Relaxed point defects in Al4C3 (R-3m)

Each is one defect in a periodic cell, named by the atoms that it adds and removes. Nearby atoms may have rearranged, and its site needn't be the most stable one. Unless it was free, the lattice is the bulk crystal's, which may come from another functional.

One interstitial H atom (Al36C27H, charge +1), loosely relaxed in r2SCAN:
64
Lattice="-1.6686 4.8168 -8.3156 -3.3372 3.8535 8.3156 5.0058 8.6703 0" pbc="T T T"
C -1.667 4.818 -8.291
C -0.034 5.762 -5.374
C 1.655 8.654 -5.399
C 3.339 11.537 -5.403
Al -1.7 4.8 -5.15
Al -0.006 7.701 -5.056
Al 1.658 10.582 -5.083
Al -0.014 5.772 -3.256
Al 3.397 11.459 -3.316
Al 0.012 11.567 -3.255
Al 1.609 14.554 -3.318
Al -1.662 8.689 -3.247
Al 1.666 8.66 -3.241
C -1.734 4.778 -2.856
C -3.323 7.747 -2.902
C -0.009 7.691 -2.898
C -1.639 10.612 -2.905
C 1.694 10.606 -2.911
C 0.021 13.502 -2.911
H 2.319 12.907 -2.626
Al 0.017 1.929 -0.985
Al 1.682 4.818 -0.983
Al -3.327 7.719 -0.985
Al 0.009 7.718 -0.983
Al 3.351 7.714 -0.987
Al -1.658 10.603 -0.99
Al 1.676 10.594 -0.992
Al 0.001 13.494 -0.992
Al -1.621 4.844 -0.881
C -1.657 2.897 0.01
C -3.324 5.786 0.01
C 0.012 5.787 0.009
C -1.669 8.68 0.014
C 1.671 8.679 0.006
C -3.328 11.555 0.014
C 0.005 11.564 0.001
C -1.661 14.448 0.005
Al 0.032 3.841 1.008
Al 1.675 6.747 0.991
Al -1.663 6.777 1.009
Al -3.339 9.632 1.009
Al -0.008 9.64 1
Al 3.325 9.648 0.988
Al -1.666 12.514 1.001
Al 1.65 12.513 0.99
Al 0.006 15.397 0.988
C 0.004 3.861 2.915
C -1.662 6.745 2.916
C 1.671 6.745 2.904
C -0.022 9.632 2.916
C 3.316 9.649 2.913
C 1.656 12.518 2.903
Al -1.662 2.928 3.209
Al -3.302 5.767 3.211
Al 0.012 5.787 3.242
Al 1.649 8.668 3.232
Al -1.677 8.668 3.259
Al -0.004 11.558 3.254
Al -1.649 6.739 5.069
Al -0.01 9.636 5.074
Al 1.671 12.525 5.063
C -3.294 5.771 5.414
C -1.686 8.668 5.418
C 0.012 11.565 5.413

One interstitial H atom (Al36C27H, charge -1), relaxed in r2SCAN:
64
Lattice="-1.6686 4.8168 -8.3156 -3.3372 3.8535 8.3156 5.0058 8.6703 0" pbc="T T T"
C 0.002 7.702 -8.306
C 1.667 10.589 -8.308
C -0.005 5.775 -5.401
C 1.658 8.66 -5.402
C 3.326 11.551 -5.412
Al -1.664 4.811 -5.07
Al -0.003 7.7 -5.063
Al 1.659 10.593 -5.068
Al 1.673 8.667 -3.27
Al 3.339 11.555 -3.273
Al 0.006 5.777 -3.237
Al -1.664 8.669 -3.237
Al 0.002 11.557 -3.239
Al 1.671 14.447 -3.236
C -1.656 4.813 -2.902
C -3.328 7.71 -2.903
C 0.011 7.706 -2.897
C -1.66 10.598 -2.901
C 1.665 10.604 -2.936
C 0.009 13.485 -2.9
H 3.34 9.629 -1.353
Al -0.156 1.833 -1.015
Al -1.662 4.8 -0.979
Al 1.684 4.806 -0.979
Al -3.343 7.71 -0.98
Al 0.013 7.707 -0.977
Al 3.336 7.885 -1.017
Al 1.828 10.499 -1.019
Al -1.663 10.605 -0.979
Al -0.003 13.478 -0.98
C 0.001 5.773 -0.001
C -1.671 8.666 -0.002
C 0.002 11.551 0.008
C 1.665 14.443 -0.006
C -1.662 2.943 0.081
C -4.953 8.638 0.083
C 1.627 8.639 0.073
Al 0.006 3.839 0.989
Al -1.666 6.739 0.984
Al 1.674 6.734 0.988
Al -3.344 9.639 0.988
Al 0 9.635 0.988
Al 3.338 9.627 1.029
Al -1.673 12.516 0.997
Al 1.659 12.502 0.983
Al -0.02 15.406 0.983
C -0.003 3.846 2.916
C -1.673 6.738 2.899
C 1.657 6.734 2.908
C -0.01 9.622 2.908
C 3.328 9.625 2.934
C 1.658 12.513 2.904
Al -1.667 2.889 3.246
Al -3.335 5.777 3.239
Al -0.001 5.776 3.248
Al -1.668 8.665 3.247
Al 1.66 8.66 3.249
Al -0.004 11.547 3.248
Al 1.669 12.52 5.043
Al -1.665 6.74 5.082
Al 0.003 9.629 5.078
C -3.317 5.785 5.381
C -1.657 8.667 5.415
C 0.01 11.545 5.382
